Relaxed structures from a DFT study of Ni(PF3) adsorbed on Si-terminated NiSi2(111)

They can include metastable forms and reference structures, such as a clean host or a free molecule. Learned potentials proposed many of the starting structures, and made any amorphous part.

A slab (F3Ni37PSi72), relaxed in rev-vdW-DF2 with the first 54 atoms held:
113
Lattice="11.5344 0 0 -5.7672 9.9891 0 0 0 27.5" pbc="T T F"
Si 0 2.22 6
Si 3.845 2.22 6
Si 7.69 2.22 6
Si -1.922 5.55 6
Si 1.922 5.55 6
Si 5.767 5.55 6
Si -3.845 8.879 6
Si 0 8.879 6
Si 3.845 8.879 6
Ni 1.922 1.11 6.785
Ni 5.767 1.11 6.785
Ni 9.612 1.11 6.785
Ni 0 4.44 6.785
Ni 3.845 4.44 6.785
Ni 7.69 4.44 6.785
Ni -1.922 7.769 6.785
Ni 1.922 7.769 6.785
Ni 5.767 7.769 6.785
Si 0 0 7.57
Si 3.845 0 7.57
Si 7.69 0 7.57
Si -1.922 3.33 7.57
Si 1.922 3.33 7.57
Si 5.767 3.33 7.57
Si -3.845 6.659 7.57
Si 0 6.659 7.57
Si 3.845 6.659 7.57
Si 1.922 1.11 9.139
Si 5.767 1.11 9.139
Si 9.612 1.11 9.139
Si 0 4.44 9.139
Si 3.845 4.44 9.139
Si 7.69 4.44 9.139
Si -1.922 7.769 9.139
Si 1.922 7.769 9.139
Si 5.767 7.769 9.139
Ni 0 0 9.924
Ni 3.845 0 9.924
Ni 7.69 0 9.924
Ni -1.922 3.33 9.924
Ni 1.922 3.33 9.924
Ni 5.767 3.33 9.924
Ni -3.845 6.659 9.924
Ni 0 6.659 9.924
Ni 3.845 6.659 9.924
Si 0 2.22 10.709
Si 3.845 2.22 10.709
Si 7.69 2.22 10.709
Si -1.922 5.55 10.709
Si 1.922 5.55 10.709
Si 5.767 5.55 10.709
Si -3.845 8.879 10.709
Si 0 8.879 10.709
Si 3.845 8.879 10.709
Si -1.889 3.299 12.265
Si 1.96 3.308 12.273
Si 5.797 3.308 12.273
Si -3.823 6.647 12.264
Si 0.043 6.646 12.264
Si 3.878 6.646 12.279
Si -5.738 9.967 12.279
Si -1.888 9.974 12.273
Si 1.962 9.966 12.279
Ni -1.89 5.531 13.007
Ni 0.033 2.2 13.065
Ni 3.881 2.199 13.07
Ni 7.729 2.199 13.066
Ni 1.957 5.531 13.066
Ni 5.804 5.53 13.068
Ni -3.809 8.857 13.068
Ni 0.039 8.856 13.067
Ni 3.883 8.857 13.1
Si 0.04 4.417 13.835
Si 7.725 4.415 13.84
Si -1.883 7.751 13.839
Si 1.961 1.089 13.852
Si 5.806 1.088 13.851
Si 9.652 1.091 13.884
Si 3.883 4.417 13.852
Si 1.959 7.745 13.884
Si 5.812 7.744 13.885
Si -1.868 5.518 15.281
Si 0.053 2.185 15.449
Si 1.979 5.522 15.449
Si 3.902 2.187 15.457
Si 7.751 2.187 15.451
Si 5.825 5.521 15.452
Si -3.791 8.844 15.452
Si 0.059 8.843 15.451
Si 3.901 8.847 15.487
Ni 0.042 4.416 16.131
Ni 7.763 4.418 16.137
Ni -1.866 7.717 16.137
Ni 1.978 1.077 16.156
Ni 5.826 1.077 16.154
Ni 9.669 1.078 16.207
Ni 3.902 4.409 16.156
Ni 1.979 7.736 16.207
Ni 5.824 7.737 16.206
Si -1.864 3.267 16.926
Si 1.973 3.301 16.892
Si 5.828 3.3 16.896
Si -3.815 6.643 16.929
Si 0.084 6.642 16.926
Si 3.901 6.615 16.919
Si -5.7 9.963 16.919
Si -1.866 9.952 16.896
Si 1.969 9.963 16.917
Ni -1.864 5.516 17.59
P -1.869 5.514 19.678
F 8.475 4.815 20.446
F -0.674 4.833 20.455
F -1.882 6.889 20.455

A slab (F3Ni37PSi72), relaxed in rev-vdW-DF2 with the first 54 atoms held:
113
Lattice="11.5344 0 0 -5.7672 9.9891 0 0 0 27.5" pbc="T T F"
Si 0 2.22 6
Si 3.845 2.22 6
Si 7.69 2.22 6
Si -1.922 5.55 6
Si 1.922 5.55 6
Si 5.767 5.55 6
Si -3.845 8.879 6
Si 0 8.879 6
Si 3.845 8.879 6
Ni 1.922 1.11 6.785
Ni 5.767 1.11 6.785
Ni 9.612 1.11 6.785
Ni 0 4.44 6.785
Ni 3.845 4.44 6.785
Ni 7.69 4.44 6.785
Ni -1.922 7.769 6.785
Ni 1.922 7.769 6.785
Ni 5.767 7.769 6.785
Si 0 0 7.57
Si 3.845 0 7.57
Si 7.69 0 7.57
Si -1.922 3.33 7.57
Si 1.922 3.33 7.57
Si 5.767 3.33 7.57
Si -3.845 6.659 7.57
Si 0 6.659 7.57
Si 3.845 6.659 7.57
Si 1.922 1.11 9.139
Si 5.767 1.11 9.139
Si 9.612 1.11 9.139
Si 0 4.44 9.139
Si 3.845 4.44 9.139
Si 7.69 4.44 9.139
Si -1.922 7.769 9.139
Si 1.922 7.769 9.139
Si 5.767 7.769 9.139
Ni 0 0 9.924
Ni 3.845 0 9.924
Ni 7.69 0 9.924
Ni -1.922 3.33 9.924
Ni 1.922 3.33 9.924
Ni 5.767 3.33 9.924
Ni -3.845 6.659 9.924
Ni 0 6.659 9.924
Ni 3.845 6.659 9.924
Si 0 2.22 10.709
Si 3.845 2.22 10.709
Si 7.69 2.22 10.709
Si -1.922 5.55 10.709
Si 1.922 5.55 10.709
Si 5.767 5.55 10.709
Si -3.845 8.879 10.709
Si 0 8.879 10.709
Si 3.845 8.879 10.709
Si -1.889 3.315 12.279
Si 1.944 3.317 12.264
Si 5.81 3.317 12.264
Si -3.805 6.636 12.279
Si 0.029 6.637 12.279
Si 3.879 6.644 12.273
Si -5.737 9.967 12.273
Si -1.889 9.958 12.264
Si 1.96 9.967 12.273
Ni 3.878 2.201 13.007
Ni 0.037 2.2 13.068
Ni 7.724 2.201 13.065
Ni -1.884 5.527 13.1
Ni 1.958 5.527 13.068
Ni 5.806 5.526 13.067
Ni -3.805 8.858 13.067
Ni 0.033 8.858 13.066
Ni 3.881 8.858 13.069
Si 1.958 1.085 13.84
Si 5.807 1.087 13.835
Si 3.884 4.421 13.84
Si 9.65 1.087 13.852
Si 0.044 4.414 13.885
Si 7.726 4.415 13.884
Si -1.883 7.75 13.884
Si 1.961 7.748 13.852
Si 5.806 7.747 13.851
Si 3.899 2.188 15.281
Si 7.746 2.192 15.449
Si 0.052 8.844 15.449
Si 0.057 2.191 15.452
Si -1.866 5.517 15.487
Si 1.976 5.514 15.452
Si 5.826 5.513 15.452
Si -3.784 8.846 15.452
Si 3.902 8.846 15.456
Ni 1.996 1.087 16.138
Ni 5.809 1.086 16.131
Ni 3.901 4.387 16.138
Ni 9.669 1.079 16.156
Ni 0.056 4.407 16.206
Ni 7.746 4.406 16.208
Ni -1.865 7.737 16.207
Ni 1.978 7.736 16.156
Ni 5.825 7.735 16.154
Si -1.866 3.284 16.919
Si 1.951 3.313 16.929
Si 5.851 3.311 16.926
Si -3.798 6.633 16.917
Si 0.067 6.633 16.919
Si 3.901 6.622 16.896
Si -1.865 9.925 16.926
Si -5.707 9.959 16.896
Si 1.973 9.96 16.892
Ni 3.902 2.186 17.59
P 3.901 2.186 19.679
F 2.711 1.491 20.451
F 5.096 1.502 20.453
F 3.893 3.562 20.452
